Relaxed structures: Fm-3m SrF2(111) on R-3m KHoS2(0001)

2 cells of SrF2(111) on 2 of KHoS2(0001), with [10-1] along [11-20]; the film is strained by −2.0% and −2.0% in the plane and +1.9% along its normal. The learned potential PET-MAD placed the film on the substrate, for up to three pairs of terminations. DFT then relaxed up to 6 Å on each side of the interface, with the rest of the substrate held and the rest of the film rigid, and the same atoms of each slab alone.

The interface (24 F, 6 Ho, 6 K, 12 S and 12 Sr atoms), relaxed in r2SCAN+rVV10:
60
Lattice="-1.9998 3.4637 0 -5.9993 -3.4637 0 0 0 56" pbc="T T F"
K -4.024 -0.015 7.15
S -5.997 -1.152 9.036
S -2.006 -1.157 9.001
Ho -4.02 -2.32 10.531
Ho -1.986 1.16 10.489
S -3.986 0.01 12.01
S -0.015 -0.007 12.011
K -5.999 -1.155 14.145
K -2 -1.155 14.145
S -4 -2.309 16.306
S -2 1.155 16.306
Ho -4 0 17.781
Ho 0 0 17.781
S -5.999 -1.155 19.256
S -2 -1.155 19.256
K -4 -2.309 21.417
K -2 1.155 21.417
S -3.999 -0.001 23.595
S -2.001 3.461 23.572
Ho -6.023 -1.17 25.056
Ho -3.978 2.32 25.061
S -6.02 1.14 26.513
S -1.981 1.164 26.564
K -4.027 -0.018 28.298
F -3.978 2.317 30.025
F -5.786 -1.036 30.183
Sr -1.84 1.242 30.773
Sr -5.891 1.212 31.052
F -7.92 0.04 31.765
F -3.818 0.1 31.82
F -1.852 1.235 33.4
F -5.875 1.221 33.472
Sr -7.882 0.063 34.293
Sr -3.848 0.083 34.312
F -5.864 -1.082 35.173
F -3.865 2.382 35.173
F -7.866 0.074 36.828
F -3.867 0.074 36.828
Sr -5.866 -1.081 37.7
Sr -3.866 2.383 37.7
F -5.864 1.227 38.571
F -1.865 1.227 38.571
F -5.867 -1.081 40.226
F -3.867 2.383 40.226
Sr -5.866 1.228 41.098
Sr -1.866 1.228 41.098
F -7.864 0.073 41.969
F -3.865 0.073 41.969
F -5.867 1.229 43.624
F -1.867 1.228 43.624
Sr -7.863 0.077 44.499
Sr -3.864 0.077 44.499
F -5.866 -1.083 45.376
F -3.866 2.381 45.376
F -7.863 0.071 47
F -3.864 0.071 47
Sr -5.861 -1.084 47.882
Sr -3.861 2.38 47.882
F -5.863 1.224 48.748
F -1.864 1.224 48.748

The strained slab of Fm-3m SrF2(111) alone (24 F and 12 Sr atoms), relaxed in r2SCAN+rVV10:
36
Lattice="-1.9998 3.4637 0 -5.9993 -3.4637 0 0 0 32" pbc="T T F"
F -5.868 -1.089 6.65
F -3.869 2.375 6.65
Sr -5.87 1.221 7.517
Sr -1.87 1.221 7.517
F -7.869 0.067 8.4
F -3.869 0.067 8.4
F -5.87 1.222 10.022
F -1.87 1.222 10.022
Sr -7.871 0.068 10.899
Sr -3.872 0.068 10.899
F -5.871 -1.086 11.775
F -3.871 2.378 11.775
F -7.873 0.07 13.429
F -3.873 0.07 13.429
Sr -5.872 -1.085 14.302
Sr -3.872 2.378 14.302
F -5.871 1.223 15.173
F -1.871 1.223 15.173
F -5.873 -1.085 16.828
F -3.873 2.379 16.828
Sr -5.872 1.224 17.7
Sr -1.873 1.224 17.7
F -7.871 0.069 18.571
F -3.871 0.069 18.571
F -5.873 1.224 20.226
F -1.873 1.224 20.226
Sr -7.87 0.073 21.101
Sr -3.87 0.073 21.101
F -5.872 -1.087 21.978
F -3.873 2.377 21.978
F -7.87 0.067 23.602
F -3.87 0.067 23.602
Sr -5.867 -1.088 24.484
Sr -3.868 2.376 24.484
F -5.87 1.22 25.35
F -1.87 1.22 25.35
